Relaxed structures from a DFT study of C on As's site at the perfect screw dislocation in GaAs (F-43m)

They can include metastable forms and reference structures, such as a clean host or a free molecule. Learned potentials proposed many of the starting structures, and made any amorphous part.

Carriers that the clean core traps (288 As and 288 Ga atoms, charge -2), relaxed in r2SCAN:
576
Lattice="21.2493 -19.6576 2.0034 20.655 19.6576 -2.0062 0 0 16.0337" pbc="T T T"
Ga 30.108 10.228 -0.965
As 13.844 9.35 -0.76
As 27.778 9.457 -0.755
Ga 13.841 6.898 -0.685
As 25.474 6.171 -0.564
Ga 16.159 10.181 -0.6
Ga 23.129 10.258 -0.568
As 16.158 12.633 -0.564
Ga 25.431 13.562 -0.592
As 18.515 6.12 -0.509
Ga 20.827 6.961 -0.49
As 20.815 9.417 -0.531
As 23.118 12.717 -0.506
Ga 18.464 13.477 -0.472
Ga 18.544 3.668 -0.366
As 18.442 15.93 -0.325
Ga 20.737 16.786 -0.291
Ga 40.713 0.398 0.029
As 20.657 19.235 -0.025
Ga 33.758 0.281 0.079
Ga 5.787 0.487 0.114
Ga 14.12 -2.955 0.38
Ga 28.024 -2.797 0.436
As 5.686 2.927 0.385
Ga 30.051 0.471 0.54
Ga 35.969 3.613 0.461
Ga 8.001 3.702 0.617
As 11.851 -3.881 0.694
As 33.682 2.745 0.671
As 8.009 6.168 0.726
As 30.416 -6.92 0.816
Ga 11.81 -6.298 0.776
Ga 31.289 6.945 0.913
As 10.339 9.409 0.968
As 31.291 9.409 0.99
As 9.459 -6.971 1.124
Ga 10.33 6.95 1.054
Ga 32.729 -6.116 1.188
As 32.715 -3.647 1.245
As 28.94 6.254 1.225
Ga 12.673 10.179 1.201
As 12.727 2.785 1.325
Ga 28.965 3.825 1.294
Ga 26.618 10.282 1.288
As 15.021 6.086 1.363
Ga 24.309 6.992 1.445
As 17.33 9.374 1.42
As 24.299 9.451 1.42
As 26.616 12.745 1.363
Ga 14.991 13.443 1.433
Ga 7.041 -2.765 1.529
Ga 15.033 3.631 1.513
As 21.994 6.152 1.522
Ga 17.337 6.919 1.471
Ga 19.642 10.214 1.474
As 19.632 12.668 1.524
Ga 21.939 13.514 1.523
As 4.741 -3.636 1.586
Ga 35.039 -2.928 1.599
As 26.669 2.904 1.587
As 10.71 -0.567 1.662
As 19.711 2.848 1.675
Ga 22.018 3.695 1.66
As 21.905 15.967 1.682
Ga 12.944 0.37 1.915
Ga 26.612 0.429 1.895
As 17.499 -0.455 2.015
As 34.987 -0.491 2.025
As 24.336 -0.396 1.98
Ga 2.277 0.44 2.008
Ga 19.793 0.4 1.957
As 6.958 -0.33 2.097
Ga 37.268 0.373 2.053
As 20 -16.808 2.301
Ga 22.301 -15.953 2.312
As 22.2 -3.691 2.278
Ga 17.57 -2.906 2.267
Ga 24.506 -2.836 2.308
As 22.282 -13.498 2.446
As 19.923 -6.987 2.438
Ga 22.235 -6.143 2.436
As 15.268 -3.753 2.4
As 37.179 2.818 2.408
Ga 4.53 3.734 2.407
Ga 17.622 -12.742 2.501
Ga 24.593 -12.657 2.515
As 17.62 -10.283 2.547
As 24.595 -10.2 2.541
Ga 19.932 -9.443 2.491
Ga 15.278 -6.207 2.539
As 15.313 -13.578 2.608
As 26.916 -6.896 2.591
As 29.271 -3.607 2.583
Ga 10.611 -2.912 2.615
Ga 26.909 -9.349 2.669
As 9.174 3.015 2.718
Ga 12.964 -9.48 2.766
As 12.968 -7.028 2.776
Ga 29.25 -6.073 2.762
Ga 32.485 3.649 2.766
As 32.474 6.115 2.859
Ga 29.965 0.651 3.031
Ga 30.113 10.249 3.045
Ga 9.076 0.61 3.068
As 11.524 6.109 3.127
As 33.93 -7.033 3.185
Ga 8.289 -6.099 3.191
Ga 11.523 3.644 3.223
Ga 31.585 -2.886 3.3
As 30.124 3.061 3.29
Ga 13.848 6.908 3.326
Ga 27.776 7.028 3.27
As 13.843 9.362 3.25
As 27.779 9.481 3.27
As 8.314 -3.627 3.365
As 25.466 6.188 3.447
Ga 16.161 10.181 3.41
Ga 23.126 10.251 3.441
As 16.158 12.633 3.447
Ga 25.428 13.551 3.41
As 18.507 6.109 3.5
Ga 20.821 6.953 3.517
As 20.812 9.41 3.477
As 23.116 12.708 3.501
Ga 18.466 13.477 3.539
As 36.237 -3.766 3.577
As 16.218 2.81 3.58
Ga 18.532 3.654 3.645
Ga 25.489 3.729 3.566
Ga 38.53 -2.911 3.704
Ga 3.546 -2.831 3.651
As 23.18 2.888 3.685
As 18.442 15.93 3.69
Ga 20.736 16.787 3.723
As 27.86 -0.329 3.919
As 38.489 -0.46 3.988
As 3.386 -0.392 3.994
As 20.943 -0.427 3.987
Ga 16.264 0.371 3.961
Ga 23.217 0.438 3.955
Ga 40.766 0.399 4.026
As 20.654 19.235 4.013
As 13.935 -0.482 4.066
Ga 5.652 0.442 4.077
Ga 33.9 0.359 4.104
As 23.477 -16.769 4.291
Ga 18.826 -15.998 4.343
As 18.734 -3.728 4.287
Ga 21.034 -2.875 4.251
As 31.652 -0.56 4.319
Ga 18.76 -6.182 4.436
As 25.694 -3.636 4.377
Ga 14.078 -2.926 4.387
Ga 28.003 -2.766 4.434
As 5.707 2.91 4.395
As 18.803 -13.54 4.483
As 25.761 -13.471 4.526
Ga 21.112 -12.696 4.461
As 21.105 -10.239 4.498
Ga 23.42 -9.397 4.529
As 16.451 -7.021 4.529
As 23.412 -6.94 4.466
Ga 35.984 3.625 4.476
Ga 16.455 -9.476 4.569
Ga 25.729 -6.092 4.551
Ga 14.143 -12.761 4.656
Ga 28.074 -12.648 4.693
As 14.145 -10.307 4.722
As 28.079 -10.197 4.695
As 11.745 -3.661 4.68
As 33.681 2.784 4.669
Ga 7.995 3.836 4.677
As 30.417 -6.962 4.83
Ga 11.759 -6.147 4.777
As 7.986 6.256 4.751
Ga 30.407 -9.414 4.921
Ga 31.28 6.946 4.923
As 10.342 9.41 4.98
As 31.287 9.409 4.996
As 9.451 -6.943 5.14
Ga 10.334 6.957 5.06
Ga 32.771 -6.285 5.177
As 32.809 -3.869 5.229
As 28.943 6.212 5.243
Ga 12.676 10.167 5.23
Ga 28.94 3.759 5.345
Ga 26.604 10.296 5.303
As 12.72 2.737 5.365
As 15.015 6.072 5.376
As 17.329 9.369 5.43
As 24.294 9.45 5.432
As 26.6 12.748 5.379
Ga 14.99 13.439 5.446
Ga 7.06 -2.807 5.505
Ga 15.03 3.608 5.534
As 21.988 6.155 5.533
Ga 17.333 6.912 5.483
Ga 24.301 6.992 5.459
Ga 19.643 10.212 5.483
As 19.636 12.668 5.534
Ga 21.946 13.516 5.532
As 4.748 -3.653 5.587
Ga 35.079 -2.96 5.591
As 26.635 2.927 5.588
Ga 9.039 0.559 5.673
As 19.709 2.849 5.684
Ga 22.015 3.7 5.669
As 21.917 15.972 5.689
Ga 19.774 0.398 5.942
Ga 26.677 0.476 5.868
As 17.492 -0.462 5.967
As 35.126 -0.516 5.984
As 6.831 -0.385 6.028
As 24.384 -0.381 5.981
Ga 37.369 0.364 6.04
Ga 12.85 0.332 6.13
Ga 2.285 0.439 6.061
As 20.011 -16.81 6.31
Ga 22.308 -15.959 6.318
As 22.201 -3.685 6.292
Ga 17.56 -2.91 6.265
Ga 24.505 -2.824 6.324
Ga 22.236 -6.139 6.449
As 15.261 -3.76 6.383
As 37.191 2.803 6.411
Ga 4.527 3.731 6.392
As 22.286 -13.504 6.455
Ga 17.626 -12.738 6.513
Ga 24.596 -12.661 6.525
As 24.589 -10.208 6.549
Ga 19.934 -9.44 6.503
As 19.924 -6.984 6.452
Ga 15.276 -6.214 6.536
As 15.314 -13.57 6.625
As 17.622 -10.279 6.561
As 26.901 -6.927 6.593
As 29.223 -3.655 6.563
Ga 12.96 -9.48 6.742
Ga 26.908 -9.382 6.671
As 12.959 -7.024 6.725
As 9.169 2.873 6.652
Ga 29.226 -6.109 6.762
Ga 10.61 -3.012 6.827
Ga 32.433 3.63 6.796
As 31.636 -0.584 6.903
As 32.457 6.102 6.864
Ga 31.571 -3.017 7.117
As 10.695 -0.586 7.082
As 11.508 6.106 7.133
Ga 30.107 10.237 7.056
As 33.931 -7.052 7.23
Ga 8.269 -6.105 7.214
Ga 11.479 3.645 7.201
As 30.101 2.914 7.293
Ga 13.841 6.895 7.337
Ga 27.767 7.038 7.263
As 13.843 9.346 7.267
As 27.772 9.483 7.272
As 8.273 -3.647 7.405
Ga 16.158 10.178 7.419
Ga 25.432 13.56 7.43
As 18.515 6.12 7.513
As 25.464 6.186 7.457
Ga 20.827 6.961 7.532
As 20.815 9.417 7.491
Ga 23.129 10.259 7.454
As 16.156 12.63 7.458
As 23.118 12.717 7.516
Ga 18.463 13.474 7.546
As 36.232 -3.771 7.599
As 16.243 2.816 7.6
Ga 25.486 3.727 7.601
Ga 38.523 -2.915 7.718
Ga 3.562 -2.825 7.656
As 23.176 2.888 7.695
Ga 18.544 3.668 7.657
As 18.441 15.926 7.698
Ga 20.736 16.782 7.728
As 27.735 -0.405 7.925
Ga 33.784 0.297 7.918
Ga 23.209 0.435 7.947
As 38.454 -0.471 8.034
As 3.489 -0.381 8.016
As 20.916 -0.422 7.99
Ga 16.428 0.38 7.97
As 20.654 19.231 8.002
As 14.185 -0.502 8.056
Ga 40.727 0.395 8.052
Ga 5.79 0.486 8.135
Ga 29.929 0.597 8.19
As 23.473 -16.768 8.308
As 18.721 -3.723 8.295
Ga 21.024 -2.871 8.261
Ga 18.831 -15.998 8.351
Ga 18.75 -6.178 8.446
As 25.686 -3.66 8.38
Ga 14.122 -2.953 8.399
As 5.687 2.926 8.405
As 18.805 -13.543 8.49
As 25.762 -13.472 8.539
Ga 21.112 -12.7 8.467
As 21.105 -10.245 8.506
Ga 23.417 -9.404 8.539
As 16.438 -7.017 8.54
As 23.406 -6.951 8.475
Ga 28.004 -2.824 8.465
Ga 35.96 3.591 8.47
Ga 16.444 -9.475 8.58
Ga 25.721 -6.111 8.558
As 33.654 2.722 8.647
Ga 8.002 3.703 8.636
Ga 14.126 -12.753 8.667
Ga 28.069 -12.629 8.737
As 14.123 -10.286 8.729
As 28.074 -10.184 8.721
As 11.852 -3.879 8.712
As 8.009 6.168 8.746
As 30.404 -6.957 8.835
Ga 11.811 -6.295 8.795
Ga 30.409 -9.411 8.933
Ga 31.288 6.946 8.938
As 10.336 9.41 8.992
As 31.291 9.409 9.008
As 9.46 -6.964 9.143
Ga 10.33 6.951 9.074
Ga 32.731 -6.195 9.17
As 32.739 -3.75 9.192
As 28.939 6.256 9.234
Ga 12.666 10.193 9.224
As 12.727 2.787 9.345
Ga 28.961 3.829 9.313
Ga 26.618 10.284 9.321
As 15.019 6.092 9.388
As 17.327 9.377 9.442
As 24.299 9.454 9.443
As 26.617 12.746 9.389
Ga 14.976 13.458 9.444
Ga 7.042 -2.765 9.55
Ga 15.032 3.635 9.535
As 21.995 6.153 9.545
Ga 17.336 6.922 9.492
Ga 24.309 6.995 9.472
Ga 19.64 10.217 9.494
As 19.627 12.671 9.546
Ga 21.935 13.514 9.543
As 4.742 -3.637 9.608
Ga 35.035 -2.934 9.587
As 26.667 2.9 9.586
As 10.711 -0.565 9.679
As 19.715 2.848 9.699
Ga 22.022 3.695 9.687
As 21.9 15.967 9.703
Ga 12.944 0.372 9.934
Ga 26.617 0.425 9.913
As 17.501 -0.454 10.041
As 34.881 -0.505 9.971
As 24.338 -0.398 9.989
Ga 37.193 0.348 10.035
Ga 2.275 0.438 10.03
Ga 19.796 0.4 9.991
As 6.959 -0.329 10.117
As 20.001 -16.812 10.324
Ga 22.301 -15.956 10.333
As 22.2 -3.693 10.296
Ga 17.571 -2.906 10.289
Ga 24.507 -2.837 10.333
As 15.269 -3.753 10.42
As 37.148 2.795 10.426
Ga 4.529 3.735 10.426
As 22.278 -13.502 10.466
Ga 17.615 -12.753 10.518
Ga 24.589 -12.662 10.534
Ga 19.929 -9.448 10.51
As 19.921 -6.991 10.456
Ga 22.232 -6.144 10.456
As 15.302 -13.595 10.621
As 17.616 -10.291 10.565
As 24.588 -10.207 10.559
As 26.904 -6.912 10.605
Ga 15.279 -6.208 10.558
As 29.261 -3.641 10.561
Ga 10.611 -2.911 10.633
Ga 26.901 -9.36 10.685
Ga 30.124 0.58 10.682
As 9.175 3.017 10.737
Ga 12.965 -9.481 10.785
As 12.969 -7.029 10.795
Ga 29.232 -6.088 10.772
Ga 32.467 3.619 10.795
As 32.475 6.092 10.87
Ga 31.594 -2.854 11.139
Ga 9.077 0.612 11.087
As 11.523 6.115 11.147
Ga 30.115 10.24 11.067
As 33.912 -7.018 11.215
Ga 8.29 -6.098 11.213
As 30.131 2.966 11.246
Ga 11.523 3.649 11.243
Ga 13.843 6.925 11.348
Ga 27.793 6.997 11.303
As 13.833 9.384 11.277
As 27.786 9.458 11.294
As 8.315 -3.627 11.384
Ga 16.154 10.196 11.427
Ga 25.427 13.552 11.431
As 18.507 6.11 11.519
As 25.475 6.179 11.467
Ga 20.821 6.955 11.538
As 20.811 9.411 11.496
Ga 23.125 10.252 11.462
As 16.143 12.649 11.464
As 23.115 12.708 11.52
As 36.21 -3.752 11.593
As 16.219 2.81 11.599
Ga 25.51 3.719 11.583
Ga 18.453 13.487 11.556
Ga 38.506 -2.908 11.716
Ga 3.542 -2.831 11.671
As 23.198 2.883 11.706
Ga 18.533 3.655 11.665
As 18.422 15.94 11.707
Ga 20.721 16.791 11.739
As 27.971 -0.304 11.849
As 38.43 -0.46 11.989
As 3.385 -0.392 12.014
As 20.97 -0.425 12.014
Ga 16.263 0.371 11.982
Ga 23.258 0.43 11.988
Ga 40.721 0.395 12.034
As 20.632 19.239 12.019
As 31.505 -0.682 12.126
As 13.935 -0.482 12.084
Ga 33.725 0.256 12.107
Ga 5.651 0.444 12.096
As 23.476 -16.77 12.312
As 18.74 -3.729 12.306
Ga 21.042 -2.875 12.273
Ga 18.801 -16.012 12.359
As 25.726 -3.626 12.385
Ga 14.078 -2.927 12.406
Ga 28.046 -2.733 12.423
As 5.708 2.912 12.413
As 18.791 -13.551 12.501
As 25.761 -13.469 12.544
Ga 21.103 -12.702 12.479
As 21.103 -10.243 12.516
Ga 23.418 -9.395 12.547
As 16.452 -7.025 12.547
As 23.416 -6.938 12.483
Ga 18.761 -6.183 12.455
Ga 35.932 3.591 12.499
Ga 16.453 -9.482 12.587
Ga 25.735 -6.082 12.566
Ga 14.138 -12.773 12.675
Ga 28.075 -12.641 12.711
As 14.144 -10.317 12.738
As 28.08 -10.19 12.712
As 11.745 -3.664 12.698
As 33.638 2.72 12.692
Ga 7.996 3.841 12.695
As 30.417 -6.939 12.845
Ga 11.759 -6.15 12.795
As 7.988 6.263 12.768
Ga 30.405 -9.39 12.939
Ga 31.288 6.918 12.945
As 10.34 9.429 12.997
As 31.288 9.388 13.013
Ga 10.334 6.972 13.078
As 9.452 -6.949 13.159
Ga 32.759 -6.2 13.203
As 32.758 -3.786 13.218
As 28.972 6.126 13.257
Ga 12.665 10.211 13.254
Ga 26.609 10.286 13.319
As 12.72 2.737 13.381
Ga 28.998 3.64 13.387
As 15.014 6.075 13.39
As 17.326 9.374 13.443
As 24.296 9.444 13.449
As 26.602 12.74 13.395
Ga 7.059 -2.806 13.523
Ga 15.029 3.611 13.549
As 21.992 6.152 13.549
Ga 17.331 6.917 13.497
Ga 24.307 6.984 13.477
Ga 19.64 10.217 13.498
As 19.632 12.674 13.547
Ga 14.979 13.461 13.468
Ga 21.942 13.52 13.547
As 4.746 -3.652 13.606
Ga 35.035 -2.93 13.609
As 26.66 2.909 13.605
Ga 9.04 0.559 13.689
As 19.716 2.847 13.699
Ga 22.024 3.696 13.684
As 21.912 15.976 13.701
Ga 26.808 0.463 13.86
As 17.499 -0.464 13.983
As 35.032 -0.499 14.029
As 6.832 -0.385 14.045
As 24.475 -0.379 14.001
Ga 37.286 0.346 14.048
Ga 19.784 0.396 13.959
Ga 12.847 0.331 14.145
Ga 2.27 0.44 14.072
As 19.994 -16.812 14.326
Ga 22.296 -15.961 14.333
As 22.22 -3.681 14.308
Ga 17.562 -2.912 14.281
Ga 24.533 -2.824 14.334
As 15.262 -3.763 14.4
As 37.17 2.795 14.429
Ga 4.526 3.735 14.406
As 22.283 -13.504 14.471
Ga 17.61 -12.75 14.531
Ga 24.595 -12.656 14.541
Ga 19.93 -9.443 14.521
As 19.928 -6.985 14.469
Ga 22.242 -6.137 14.465
As 15.3 -13.594 14.644
As 17.618 -10.288 14.578
As 24.594 -10.201 14.565
As 26.918 -6.905 14.608
Ga 15.275 -6.218 14.552
As 29.268 -3.592 14.573
Ga 26.914 -9.363 14.686
As 12.958 -7.032 14.742
As 9.169 2.874 14.667
Ga 12.958 -9.49 14.759
Ga 29.24 -6.049 14.772
Ga 10.609 -3.013 14.843
Ga 32.418 3.579 14.84
As 32.457 6.069 14.889
Ga 31.604 -2.818 15.149
As 10.693 -0.587 15.097
As 31.699 -0.406 15.126
As 11.508 6.108 15.147
Ga 8.269 -6.108 15.23
Ga 11.479 3.646 15.216
As 33.91 -6.997 15.262
Ga 27.786 7.003 15.263
As 8.272 -3.65 15.421
As 30.117 2.801 15.397
As 36.209 -3.75 15.617
As 16.243 2.813 15.611
Ga 25.502 3.711 15.617
Ga 38.503 -2.905 15.741
Ga 3.558 -2.822 15.67
As 23.186 2.883 15.709
Ga 23.245 0.429 15.947
As 38.434 -0.457 16.038
As 3.484 -0.378 16.025
As 20.94 -0.421 15.999
As 27.827 -0.377 16.003
Ga 16.425 0.377 15.98
As 14.183 -0.505 16.069
As 23.469 -16.765 16.321
As 18.726 -3.722 16.309
Ga 21.032 -2.87 16.271
Ga 18.809 -16.003 16.366
As 25.707 -3.653 16.403
As 18.8 -13.545 16.507
Ga 21.108 -12.701 16.483
As 21.106 -10.244 16.522
As 23.414 -6.947 16.492
Ga 18.751 -6.178 16.461
As 25.764 -13.466 16.554
Ga 16.441 -9.478 16.595
Ga 23.42 -9.4 16.554
As 16.439 -7.018 16.556
Ga 25.731 -6.103 16.572
Ga 14.118 -12.764 16.686
As 14.121 -10.294 16.747
As 28.081 -10.169 16.737
Ga 28.072 -12.619 16.753
Ga 30.413 -9.382 16.95
